Relaxed point defects in Si13Al4PC15N3 (P3)

Each is one defect in a periodic cell, named by the atoms that it adds and removes. Nearby atoms may have rearranged, and its site needn't be the most stable one. Unless it was free, the lattice is the bulk crystal's, which may come from another functional.

One interstitial N atom (Al12C45N10P3Si39, charge +1), loosely relaxed in r2SCAN:
109
Lattice="8.0112 4.6253 0 0 9.2505 0 0 0 15.13" pbc="T T T"
Si 5.357 9.246 0.001
C 0.013 6.16 1.83
C 5.366 6.157 1.81
C 2.691 10.775 1.818
C 2.684 4.616 1.892
C 0.047 9.237 1.861
C 5.36 9.243 1.902
C 0.017 3.071 1.97
C 2.697 7.701 1.961
C 5.357 12.329 1.954
Si 6.292 4.594 2.425
Si 0.899 1.535 2.486
Si 3.582 3.067 2.461
Si 0.901 4.594 2.495
Si 3.565 6.166 2.471
Si 0.934 7.702 2.488
Si 6.264 7.704 2.497
Si 3.583 9.217 2.504
Si 6.227 10.793 2.499
N 3.544 3.048 4.247
N 6.348 4.628 4.176
N 0.938 1.51 4.265
N 0.901 4.626 4.281
N 3.612 6.117 4.262
N 0.916 7.673 4.269
N 6.228 7.681 4.282
N 3.587 9.245 4.29
N 6.252 10.777 4.284
Al 4.566 4.556 4.715
Al 1.78 3.064 4.982
Al 1.816 6.14 4.986
Al 7.16 6.155 4.969
Al 4.463 7.674 5.008
Al 1.804 9.222 4.994
Al 7.126 9.232 4.995
Al 4.463 10.794 5.014
Al 7.153 12.316 4.975
N 5.038 4.427 6.44
C 7.167 6.183 6.944
C 1.691 3.04 6.953
C 1.773 6.126 6.962
C 4.449 7.674 6.989
C 1.791 9.224 6.972
C 7.091 9.241 6.964
C 4.423 10.793 6.99
C 7.201 12.281 6.954
C 4.019 4.599 7.266
Si 6.456 4.624 7.513
Si 0.886 1.515 7.579
Si 0.852 4.598 7.577
Si 0.929 7.691 7.587
Si 6.238 7.695 7.578
Si 3.561 9.232 7.591
Si 6.22 10.792 7.577
Si 3.368 2.931 7.672
Si 3.468 6.289 7.73
C 6.193 4.612 9.405
C 0.877 1.523 9.484
C 3.521 3.055 9.539
C 0.876 4.607 9.478
C 0.891 7.698 9.487
C 6.229 7.696 9.476
C 3.551 9.234 9.498
C 6.22 10.785 9.475
C 3.518 6.189 9.573
Si 2.639 4.619 10.128
Si 5.331 6.168 10.079
Si 8.004 7.695 10.111
Si 5.338 9.242 10.095
Si 2.648 10.761 10.123
Si 8.002 10.783 10.082
Si 5.325 12.317 10.09
Si 7.998 13.863 10.085
Si 2.649 7.726 10.165
C -0.001 3.075 12.031
C 5.337 3.081 12.015
C 2.661 4.619 12.01
C 5.343 6.157 11.956
C 5.343 9.244 11.989
C 2.663 10.78 11.984
C 8.01 10.785 11.96
C 7.999 13.867 11.98
C 2.662 7.711 12.061
Si 1.801 3.066 12.622
Si 4.447 4.648 12.607
Si 7.1 6.149 12.607
Si 1.753 6.151 12.623
Si 4.478 7.695 12.611
Si 1.771 9.272 12.621
Si 7.121 9.272 12.611
Si 4.431 10.772 12.608
Si 7.141 12.314 12.604
C 1.921 3.029 14.514
C 4.436 4.763 14.503
C 1.682 6.082 14.515
C 7.029 6.079 14.501
C 4.597 7.658 14.504
C 1.769 9.385 14.502
C 7.109 9.385 14.51
C 4.356 10.705 14.504
C 7.262 12.282 14.5
Al 0.008 3.076 15.113
Si 2.682 4.621 15.126
P 0.007 6.165 15.1
P 5.353 6.167 15.089
Al 2.683 7.705 15.105
Si 0.024 9.244 15.112
P 2.68 10.785 15.095
Al 5.348 12.328 15.098

One interstitial N atom (Al12C45N10P3Si39, charge +3), loosely relaxed in r2SCAN:
109
Lattice="8.0112 4.6253 0 0 9.2505 0 0 0 15.13" pbc="T T T"
Si 0.007 0.007 0.005
Si 2.683 4.632 0.014
C 0.013 6.164 1.832
C 5.351 6.173 1.845
C 2.687 10.796 1.824
C 2.683 4.629 1.916
C 0.009 9.255 1.909
C 5.384 9.254 1.879
C 0.016 3.096 1.97
C 2.683 7.717 1.972
C 5.351 12.336 1.985
Si 3.618 9.233 2.42
Si 0.881 1.566 2.457
Si 3.587 3.093 2.502
Si 0.907 4.609 2.504
Si 6.235 4.607 2.502
Si 3.555 6.176 2.501
Si 0.908 7.702 2.456
Si 6.267 7.717 2.488
Si 6.234 10.804 2.493
N 3.663 9.263 4.199
N 0.917 1.531 4.271
N 3.549 3.064 4.299
N 0.905 4.636 4.299
N 6.238 4.637 4.299
N 3.579 6.159 4.298
N 0.883 7.687 4.271
N 6.245 7.693 4.281
N 6.273 10.78 4.286
Al 1.868 9.229 4.597
Al 1.781 3.077 4.992
Al 4.45 4.611 4.997
Al 1.791 6.163 4.993
Al 7.133 6.16 4.973
Al 4.481 7.696 4.952
Al 7.135 9.238 4.985
Al 4.487 10.795 4.958
Al 7.122 12.332 4.982
C 2.23 9.24 6.559
C 1.751 3.049 6.989
C 4.409 4.604 6.977
C 1.758 6.19 6.988
C 7.056 6.153 6.966
C 4.459 7.661 6.952
C 7.111 9.241 6.973
C 4.439 10.791 6.96
C 7.063 12.318 6.975
N 1.265 9.269 7.324
Si 3.538 3.08 7.612
Si 0.873 4.622 7.6
Si 6.17 4.606 7.61
Si 3.54 6.141 7.612
Si 6.245 7.726 7.612
Si 6.229 10.772 7.603
Si 0.689 1.76 7.735
Si 0.695 7.498 7.737
Si 3.888 9.227 7.691
C 0.858 1.549 9.546
C 3.549 3.078 9.494
C 0.877 4.62 9.499
C 6.211 4.618 9.495
C 3.546 6.164 9.493
C 0.865 7.699 9.548
C 6.221 7.711 9.498
C 3.544 9.239 9.489
C 6.212 10.788 9.497
Si 2.666 1.556 10.112
Si 5.325 3.084 10.14
Si 2.663 4.623 10.124
Si 5.326 6.163 10.113
Si 2.666 7.687 10.144
Si 7.986 10.764 10.147
Si 7.969 4.624 10.152
Si 7.985 7.739 10.177
Si 5.347 9.251 10.15
C 2.667 1.541 11.972
C 5.336 3.086 12.045
C 2.667 4.628 12.005
C 8 4.628 12.019
C 5.338 6.171 11.978
C 2.667 7.713 12.042
C 5.335 9.252 12.016
C 8.005 10.793 11.996
C 8.006 7.714 12.063
Si 1.809 3.079 12.632
Si 4.446 4.657 12.632
Si 1.762 6.155 12.633
Si 7.092 6.158 12.641
Si 4.472 7.697 12.635
Si 1.774 9.282 12.629
Si 7.115 9.283 12.643
Si 4.426 10.788 12.632
Si 7.136 12.328 12.64
C 1.923 3.044 14.519
C 4.434 4.772 14.524
C 1.683 6.091 14.522
C 7.02 6.094 14.528
C 4.591 7.667 14.522
C 1.762 9.398 14.517
C 7.11 9.396 14.518
C 4.354 10.717 14.518
C 7.258 12.291 14.527
P 2.678 1.552 15.098
Al 0.009 3.091 15.112
Al 5.344 3.09 15.125
P 0.008 6.173 15.105
P 5.345 6.174 15.114
Al 2.676 7.714 15.109
Si 5.361 9.256 15.123

One interstitial N atom (Al12C45N10P3Si39, charge -1), loosely relaxed in r2SCAN:
109
Lattice="8.0112 4.6253 0 0 9.2505 0 0 0 15.13" pbc="T T T"
C 2.665 1.578 1.748
C 0.011 6.173 1.827
C 5.357 6.165 1.788
C 5.361 9.254 1.841
C 0.037 3.087 1.924
C 2.672 4.612 1.863
C 2.684 7.703 1.907
C 0.017 9.254 1.894
C 5.352 12.335 1.961
Si 3.543 9.281 2.346
Si 3.545 6.147 2.421
Si 6.292 7.713 2.42
Si 0.895 1.551 2.5
Si 3.586 3.086 2.5
Si 0.902 4.606 2.499
Si 6.245 4.601 2.496
Si 0.93 7.718 2.5
Si 6.22 10.795 2.499
N 3.507 9.386 4.035
N 3.591 6.103 4.179
N 6.26 7.669 4.176
N 0.926 1.519 4.273
N 3.557 3.063 4.273
N 0.899 4.636 4.275
N 6.249 4.627 4.271
N 0.909 7.687 4.274
N 6.252 10.757 4.274
Al 4.419 7.758 4.531
Al 1.79 3.071 5.002
Al 4.459 4.603 4.991
Al 1.833 6.171 5.007
Al 7.144 6.16 4.99
Al 1.887 9.202 5.035
Al 7.102 9.21 5.004
Al 4.449 10.699 5.027
Al 7.137 12.315 4.998
N 4.09 8.305 6.094
C 1.768 3.091 6.974
C 4.436 4.628 6.964
C 1.783 6.17 6.976
C 7.111 6.181 6.959
C 7.101 9.241 6.975
C 1.73 9.28 7.012
C 4.431 10.838 6.999
C 7.115 12.33 6.963
C 4.453 7.667 7.341
Si 0.871 1.558 7.582
Si 3.552 3.103 7.58
Si 0.879 4.632 7.568
Si 6.223 4.631 7.554
Si 0.89 7.73 7.571
Si 3.541 9.263 7.559
Si 6.205 10.802 7.567
Si 3.538 6.13 7.66
Si 6.257 7.706 7.656
C 0.873 1.571 9.494
C 3.548 3.111 9.494
C 0.882 4.635 9.487
C 6.226 4.633 9.47
C 3.543 6.159 9.546
C 0.889 7.721 9.481
C 6.249 7.719 9.542
C 3.531 9.303 9.528
C 6.221 10.805 9.478
Si 2.658 1.572 10.091
Si 0.001 3.103 10.127
Si 5.332 3.099 10.089
Si 2.658 4.636 10.114
Si 8.009 4.643 10.076
Si 5.339 6.176 10.087
Si 2.67 7.742 10.099
Si 5.318 9.273 10.087
Si 8.005 10.809 10.068
C 2.66 1.575 11.973
C 0.003 3.105 12.045
C 5.341 3.103 12.023
C 2.662 4.641 12.003
C 8.009 4.642 11.982
C 5.344 6.179 11.968
C 2.667 7.728 12.035
C 5.34 9.271 11.993
C 8.009 10.813 11.954
Si 1.801 3.099 12.608
Si 4.446 4.667 12.601
Si 1.756 6.174 12.599
Si 7.104 6.171 12.602
Si 4.477 7.717 12.595
Si 1.776 9.302 12.595
Si 7.119 9.301 12.597
Si 4.426 10.801 12.595
Si 7.146 12.343 12.6
C 1.913 3.062 14.478
C 4.432 4.776 14.497
C 1.676 6.098 14.496
C 7.026 6.097 14.498
C 4.594 7.675 14.488
C 1.76 9.414 14.491
C 7.109 9.411 14.491
C 4.348 10.733 14.488
C 7.26 12.304 14.504
Si 0.014 0.014 15.128
P 2.665 1.581 15.063
Al 0.014 3.1 15.083
Al 5.345 3.096 15.108
Si 2.672 4.633 15.11
P 0.006 6.184 15.097
P 5.35 6.178 15.077
Al 2.672 7.72 15.065
Si 5.358 9.27 15.094

One interstitial N atom (Al12C45N10P3Si39, charge -3), loosely relaxed in r2SCAN:
109
Lattice="8.0112 4.6253 0 0 9.2505 0 0 0 15.13" pbc="T T T"
Al 0.01 3.084 0.009
Si 2.669 4.639 0.002
Si 5.341 9.262 0.02
C 2.75 1.671 1.676
C 7.861 4.622 1.776
C 0.006 6.177 1.821
C 5.348 6.166 1.82
C 2.671 4.613 1.89
C 2.751 7.574 1.852
C 5.322 9.252 1.902
C 0.015 3.063 1.977
C 5.339 12.328 1.964
Si 3.577 3.085 2.454
Si 0.881 4.605 2.483
Si 6.216 4.598 2.461
Si 3.558 6.144 2.463
Si 6.252 7.721 2.489
Si 0.999 7.869 2.546
Si 3.427 9.223 2.543
Si 6.221 10.791 2.482
Si 0.927 1.451 2.55
N 1.795 9.328 3.085
N 3.538 3.055 4.261
N 0.896 4.643 4.267
N 6.222 4.629 4.266
N 3.581 6.129 4.268
N 6.205 7.681 4.269
N 6.249 10.777 4.267
N 0.778 1.708 4.421
N 0.806 7.562 4.362
N 3.753 9.236 4.394
Al 1.782 9.268 4.88
Al 1.759 3.109 5.001
Al 4.446 4.592 4.966
Al 1.778 6.147 4.983
Al 7.088 6.179 5.007
Al 4.468 7.683 4.996
Al 7.119 9.227 4.958
Al 4.483 10.78 4.991
Al 7.109 12.309 4.982
C 1.776 9.238 6.927
C 1.786 3.082 6.978
C 4.446 4.607 6.953
C 1.785 6.146 6.966
C 7.098 6.149 6.982
C 4.45 7.679 6.975
C 7.116 9.232 6.951
C 4.451 10.79 6.972
C 7.106 12.323 6.966
Si 0.888 1.528 7.528
Si 0.894 7.708 7.527
Si 3.55 9.238 7.527
Si 3.561 3.076 7.559
Si 0.891 4.615 7.555
Si 6.223 4.611 7.558
Si 3.557 6.153 7.555
Si 6.225 7.695 7.559
Si 6.226 10.785 7.552
C 0.886 1.538 9.454
C 3.564 3.083 9.469
C 0.886 4.619 9.465
C 6.225 4.615 9.467
C 3.557 6.161 9.466
C 0.891 7.706 9.454
C 6.232 7.706 9.466
C 3.558 9.242 9.454
C 6.228 10.787 9.465
Si 2.67 4.625 10.073
Si 0 6.167 10.057
Si 5.339 6.165 10.061
Si 2.669 7.709 10.082
Si 8.01 7.707 10.08
Si 0 9.249 10.068
Si 5.339 9.248 10.068
Si 2.669 10.79 10.055
Si 5.341 12.333 10.089
C 2.673 1.548 11.934
C 0.001 6.169 11.933
C 5.34 6.17 11.938
C 0 0.005 11.965
C 0 3.089 11.994
C 5.344 3.088 12.003
C 2.672 4.634 11.964
C 2.671 7.715 12.007
C 5.344 9.253 11.958
Si 1.801 3.087 12.587
Si 4.45 4.657 12.6
Si 1.756 6.159 12.598
Si 7.1 6.167 12.592
Si 4.481 7.707 12.597
Si 1.779 9.289 12.606
Si 7.12 9.282 12.605
Si 4.439 10.782 12.589
Si 7.149 12.323 12.595
C 1.908 3.065 14.452
C 4.432 4.773 14.494
C 1.67 6.091 14.476
C 7.015 6.108 14.464
C 4.594 7.675 14.475
C 1.761 9.414 14.485
C 7.101 9.393 14.493
C 4.367 10.721 14.455
C 7.254 12.285 14.467
P 2.694 1.593 15.075
Si 7.992 4.637 15.112
P 0.001 6.178 15.117
P 5.346 6.184 15.097
Al 2.677 7.71 15.095
Al 5.35 12.335 15.123

One interstitial N atom (Al12C45N10P3Si39, charge -2, atomic moments summing to 0.7 μB), relaxed in r2SCAN:
109
Lattice="8.0112 4.6253 0 0 9.2505 0 0 0 15.13" pbc="T T T"
Si 5.341 9.269 0.011
C 2.748 1.681 1.692
C 7.85 4.622 1.782
C 5.323 6.186 1.821
C 8.01 10.798 1.824
C 2.666 4.648 1.891
C 2.706 7.649 1.886
C 5.337 9.256 1.9
C 0.022 3.053 1.963
C 5.335 3.084 1.957
Si 0.94 1.428 2.486
Si 3.579 3.114 2.459
Si 0.879 4.593 2.484
Si 6.193 4.61 2.464
Si 3.54 6.177 2.496
Si 6.265 7.718 2.488
Si 6.215 10.801 2.489
Si 0.896 7.808 2.553
Si 3.505 9.281 2.556
N 1.828 9.244 3.052
N 0.848 1.606 4.346
N 3.545 3.061 4.259
N 0.895 4.612 4.268
N 6.22 4.628 4.263
N 3.574 6.146 4.281
N 6.233 7.669 4.268
N 6.247 10.777 4.269
N 0.787 7.536 4.361
N 3.772 9.244 4.387
Al 1.818 9.188 4.896
Al 1.771 3.071 4.984
Al 4.446 4.601 4.977
Al 1.768 6.121 5
Al 7.125 6.154 4.985
Al 4.493 7.684 5.01
Al 7.121 9.228 4.967
Al 4.489 10.792 5.009
Al 7.095 12.305 5.002
C 1.784 9.223 6.925
C 1.783 3.071 6.961
C 4.447 4.606 6.955
C 1.785 6.139 6.971
C 7.113 6.146 6.962
C 4.456 7.678 6.977
C 7.117 9.233 6.951
C 4.453 10.789 6.978
C 7.106 12.321 6.973
Si 0.894 1.519 7.529
Si 0.894 7.699 7.537
Si 3.557 9.234 7.537
Si 3.56 3.075 7.56
Si 0.89 4.607 7.555
Si 6.227 4.613 7.557
Si 3.559 6.152 7.561
Si 6.234 7.691 7.557
Si 6.228 10.784 7.562
C 0.888 1.534 9.451
C 3.562 3.084 9.468
C 0.887 4.616 9.464
C 6.225 4.619 9.466
C 3.557 6.163 9.469
C 0.891 7.705 9.458
C 6.235 7.705 9.464
C 3.559 9.243 9.458
C 6.228 10.787 9.469
Si 2.67 1.541 10.055
Si 0.001 3.079 10.079
Si 5.34 3.085 10.087
Si 2.669 4.627 10.073
Si 8.01 4.625 10.066
Si 0.001 6.166 10.058
Si 5.339 6.168 10.062
Si 2.668 7.71 10.084
Si 5.341 9.247 10.069
C 2.671 1.553 11.936
C 0.001 6.171 11.937
C 5.335 6.177 11.941
C 5.34 3.093 12.004
C 2.669 4.64 11.967
C 8.008 4.634 11.967
C 2.668 7.722 12.012
C 8.01 7.717 11.997
C 5.342 9.255 11.963
Si 1.801 3.092 12.584
Si 4.447 4.663 12.597
Si 1.756 6.167 12.598
Si 7.095 6.17 12.589
Si 4.475 7.712 12.598
Si 1.774 9.297 12.6
Si 7.119 9.285 12.599
Si 4.437 10.787 12.586
Si 7.146 12.327 12.589
C 1.909 3.075 14.458
C 4.426 4.781 14.494
C 1.67 6.108 14.487
C 7.005 6.115 14.468
C 4.578 7.683 14.487
C 1.748 9.433 14.487
C 7.099 9.398 14.493
C 4.362 10.727 14.46
C 7.249 12.29 14.467
P 2.692 1.602 15.071
Al 0.007 3.089 15.125
Al 5.345 3.093 15.113
Si 7.979 4.642 15.102
Si 2.668 4.651 15.127
P 5.335 6.192 15.094
Al 2.657 7.744 15.09
P 8.007 10.809 15.107

One interstitial C atom (Al12C46N9P3Si39, charge +4), relaxed in r2SCAN:
109
Lattice="8.0112 4.6253 0 0 9.2505 0 0 0 15.13" pbc="T T T"
Si 0.009 0.013 0.005
Si 2.675 4.625 0.007
Si 5.345 9.259 0.007
C 2.675 1.555 1.832
C 0.007 6.178 1.826
C 5.346 6.179 1.821
C 0.006 0.011 1.894
C 2.678 4.637 1.902
C 5.349 9.262 1.905
C 0.006 3.095 1.963
C 5.347 3.095 1.973
C 2.68 7.726 1.969
Si 0.875 1.558 2.484
Si 3.583 3.1 2.484
Si 0.894 4.615 2.477
Si 6.238 4.62 2.48
Si 3.552 6.19 2.482
Si 0.914 7.73 2.481
Si 6.254 7.721 2.484
Si 3.568 9.247 2.487
Si 6.219 10.811 2.483
N 0.906 1.535 4.273
N 3.553 3.081 4.305
N 0.896 4.653 4.264
N 6.239 4.654 4.267
N 3.58 6.173 4.269
N 0.887 7.71 4.268
N 6.22 7.701 4.274
N 3.576 9.291 4.307
N 6.247 10.791 4.305
Al 1.755 3.091 4.935
Al 4.465 4.651 4.938
Al 7.137 9.228 4.935
Al 4.468 10.813 4.926
Al 7.137 12.364 4.938
Al 1.791 6.179 4.957
Al 7.13 6.174 4.972
Al 4.455 7.713 4.966
Al 1.781 9.252 4.966
C 1.736 3.082 6.924
C 4.459 4.659 6.924
C 1.785 6.167 6.942
C 4.463 7.718 6.95
C 7.145 9.208 6.925
C 1.789 9.263 6.949
C 7.153 12.358 6.922
C 7.119 6.156 6.961
C 4.489 10.851 7.209
Si 3.455 3.241 7.4
Si 6.424 10.779 7.398
Si 0.899 4.635 7.525
Si 3.554 6.186 7.535
Si 0.914 7.713 7.534
Si 0.874 1.534 7.558
Si 6.237 4.631 7.555
Si 6.236 7.69 7.559
Si 3.498 9.133 7.616
C 4.722 11.256 8.623
C 3.749 2.878 9.346
C 5.961 10.853 9.349
C 0.881 4.602 9.439
C 3.57 6.126 9.447
C 0.852 7.7 9.445
C 0.893 1.55 9.464
C 6.247 4.649 9.474
C 6.239 7.717 9.464
C 3.503 9.147 9.498
Si 0.007 0.011 10.106
Si 2.632 4.695 10.109
Si 0.078 6.168 10.094
Si 5.346 6.179 10.094
Si 2.63 7.638 10.14
Si 8.005 7.695 10.123
Si 5.261 9.14 10.14
Si 2.618 10.669 10.125
Si 5.42 3.221 10.266
C 7.976 10.788 11.93
C 0.002 0.002 11.985
C -0.001 3.084 12.021
C 2.682 4.595 11.959
C 5.339 6.171 11.957
C 2.657 7.688 12.031
C 5.331 9.253 11.988
C 2.677 10.788 11.959
C 5.346 3.095 12.081
Si 1.795 3.06 12.621
Si 4.45 4.676 12.644
Si 1.751 6.145 12.615
Si 7.101 6.159 12.623
Si 4.467 7.689 12.63
Si 1.772 9.268 12.628
Si 7.109 9.264 12.621
Si 4.426 10.775 12.638
Si 7.163 12.339 12.643
C 1.918 3.04 14.501
C 4.426 4.779 14.513
C 1.671 6.08 14.498
C 7.018 6.092 14.503
C 4.584 7.672 14.508
C 1.763 9.398 14.506
C 7.095 9.398 14.501
C 4.349 10.719 14.511
C 7.263 12.293 14.512
P 2.674 1.551 15.104
Al 0.001 3.09 15.114
Al 5.343 3.093 15.118
P 5.345 6.182 15.103
Al 2.671 7.716 15.114
P 8.007 10.797 15.102

One interstitial C atom (Al12C46N9P3Si39, charge -2), loosely relaxed in r2SCAN:
109
Lattice="8.0112 4.6253 0 0 9.2505 0 0 0 15.13" pbc="T T T"
Si 0.008 0.021 0.018
Al 0.014 3.072 0.007
Si 2.67 4.607 0.009
Al 2.668 7.761 0.009
Si 5.324 9.291 0.029
Al 5.29 12.292 0.049
C 3.18 10.791 1.299
C 0.02 6.17 1.844
C 5.329 6.173 1.849
C 2.669 4.6 1.91
C 7.981 4.635 1.928
C 2.672 7.743 1.986
C 7.974 7.701 1.992
C 5.373 9.262 1.96
C 5.372 12.339 2.038
Si 3.558 3.011 2.54
Si 0.896 4.585 2.508
Si 6.22 4.6 2.535
Si 3.525 6.18 2.507
Si 0.912 7.739 2.513
Si 6.229 7.732 2.529
Si 3.54 9.322 2.53
Si 6.237 10.806 2.531
C 2.447 1.553 2.561
Si 0.722 1.552 2.689
N 0.895 4.629 4.292
N 6.22 4.656 4.321
N 3.572 6.152 4.295
N 0.872 7.706 4.296
N 6.202 7.685 4.313
N 6.267 10.775 4.317
N 3.611 3.118 4.39
N 3.611 9.207 4.394
N 0.766 1.532 4.468
Al 1.797 3.059 4.994
Al 4.455 4.628 5.038
Al 1.783 6.165 4.998
Al 4.445 7.69 5.037
Al 7.122 9.226 5.008
Al 1.795 9.257 5.001
Al 4.458 10.784 5.022
Al 7.111 12.342 5.008
Al 7.053 6.168 5.095
C 1.778 3.071 6.978
C 4.45 4.624 7
C 1.778 6.155 6.974
C 7.097 6.155 7.029
C 4.451 7.684 7
C 1.778 9.236 6.983
C 7.118 9.23 6.979
C 4.454 10.779 6.995
C 7.115 12.327 6.981
Si 0.883 1.534 7.569
Si 3.561 3.078 7.57
Si 0.891 4.61 7.57
Si 6.222 4.619 7.592
Si 3.559 6.161 7.585
Si 0.891 7.706 7.572
Si 6.225 7.697 7.592
Si 3.56 9.237 7.57
Si 6.23 10.784 7.573
C 0.884 1.538 9.474
C 3.565 3.084 9.476
C 0.89 4.619 9.481
C 6.228 4.62 9.48
C 3.556 6.166 9.483
C 0.892 7.704 9.483
C 6.233 7.702 9.479
C 3.563 9.24 9.476
C 6.234 10.79 9.479
Si 2.669 1.541 10.058
Si 5.347 3.091 10.091
Si 2.675 4.629 10.085
Si 8.004 4.625 10.082
Si 0.002 6.166 10.085
Si 5.339 6.166 10.083
Si 2.674 7.707 10.101
Si 8.006 7.707 10.096
Si 5.35 9.24 10.073
C 2.673 1.548 11.925
C 5.362 9.236 11.946
C 5.355 3.1 11.987
C 2.678 4.641 11.971
C 7.998 4.629 11.968
C 0.004 6.173 11.97
C 5.339 6.171 11.969
C 2.676 7.711 12.013
C 8.003 7.711 12.005
Si 4.474 10.78 12.512
Si 1.794 3.098 12.559
Si 4.452 4.649 12.615
Si 1.767 6.164 12.622
Si 7.101 6.16 12.613
Si 4.478 7.714 12.616
Si 1.763 9.272 12.567
Si 7.122 9.28 12.617
Si 7.142 12.333 12.622
C 4.413 10.708 14.318
C 1.888 3.065 14.409
C 1.731 9.389 14.422
C 4.43 4.756 14.52
C 1.688 6.102 14.518
C 7.011 6.095 14.513
C 4.58 7.679 14.52
C 7.106 9.388 14.521
C 7.24 12.301 14.528
P 2.718 10.809 14.862
P 0.003 6.179 15.115
P 5.332 6.176 15.119

One interstitial C atom (Al12C46N9P3Si39, charge -4), relaxed in r2SCAN:
109
Lattice="8.0112 4.6253 0 0 9.2505 0 0 0 15.13" pbc="T T T"
Al 0.035 3.077 0.033
Si 2.67 4.611 0.032
Al 2.663 7.75 0.033
Si 0.028 9.262 0.031
Si 5.329 9.275 0.032
Al 5.315 12.318 0.033
C 2.672 1.546 1.445
C 0 6.17 1.829
C 5.343 6.174 1.842
C 2.672 4.611 1.916
C 0.02 9.259 1.914
C 5.325 9.268 1.916
C 0.022 3.077 1.994
C 5.325 3.077 1.995
C 2.667 7.734 1.993
Si 0.899 4.594 2.515
Si 6.235 4.596 2.53
Si 3.532 6.182 2.531
Si 0.913 7.729 2.515
Si 6.259 7.731 2.531
Si 6.199 10.805 2.516
Si 1.049 1.551 2.609
Si 3.494 2.941 2.614
Si 3.468 9.379 2.609
C 2.676 1.549 3.635
N 0.898 4.638 4.287
N 6.222 4.649 4.303
N 3.587 6.16 4.304
N 0.87 7.7 4.286
N 6.215 7.688 4.306
N 6.239 10.777 4.288
N 0.578 1.518 4.399
N 3.707 3.359 4.404
N 3.72 8.977 4.402
Al 1.858 2.943 4.883
Al 1.861 9.383 4.876
Al 4.293 10.788 4.883
Al 1.798 6.17 4.972
Al 7.119 9.229 4.971
Al 7.104 12.343 4.971
Al 4.512 4.726 5.072
Al 7.003 6.167 5.069
Al 4.51 7.601 5.069
C 1.78 3.066 6.933
C 1.781 9.244 6.934
C 4.441 10.781 6.934
C 4.462 4.641 7.031
C 1.787 6.157 6.963
C 7.088 6.156 7.029
C 4.465 7.672 7.03
C 7.114 9.231 6.962
C 7.112 12.331 6.963
Si 0.891 1.534 7.518
Si 3.559 3.075 7.517
Si 0.897 4.603 7.523
Si 0.897 7.716 7.523
Si 3.556 9.244 7.518
Si 6.212 10.786 7.524
Si 6.227 4.619 7.591
Si 3.561 6.162 7.591
Si 6.231 7.7 7.591
C 0.885 1.538 9.455
C 3.562 3.083 9.454
C 0.891 4.616 9.457
C 6.23 4.615 9.487
C 3.555 6.166 9.488
C 0.892 7.708 9.458
C 6.235 7.707 9.488
C 3.561 9.242 9.455
C 6.225 10.79 9.458
Si 2.671 10.791 10.04
Si 0 3.08 10.082
Si 5.339 3.084 10.082
Si 2.673 4.626 10.067
Si 8.009 4.626 10.067
Si 0 6.165 10.054
Si 5.341 6.166 10.079
Si 2.672 7.709 10.082
Si 5.341 9.247 10.067
C 2.672 1.546 11.915
C 0.002 6.17 11.947
C 5.344 3.092 11.995
C 2.676 4.639 11.956
C 8.001 4.628 11.955
C 5.343 6.171 11.964
C 2.675 7.708 11.995
C 8.008 7.711 11.995
C 5.348 9.245 11.956
Si 1.8 3.097 12.56
Si 4.448 4.653 12.613
Si 1.765 6.161 12.611
Si 7.108 6.159 12.614
Si 4.474 7.708 12.614
Si 1.767 9.268 12.559
Si 7.121 9.279 12.611
Si 4.451 10.781 12.559
Si 7.144 12.331 12.611
C 1.903 3.069 14.398
C 1.743 9.375 14.396
C 4.376 10.715 14.397
C 4.43 4.766 14.507
C 1.686 6.099 14.504
C 7.025 6.095 14.507
C 4.58 7.673 14.507
C 7.102 9.387 14.504
C 7.246 12.297 14.504
P 2.672 1.551 14.925
P 0.001 6.176 15.118
P 5.342 6.177 15.125
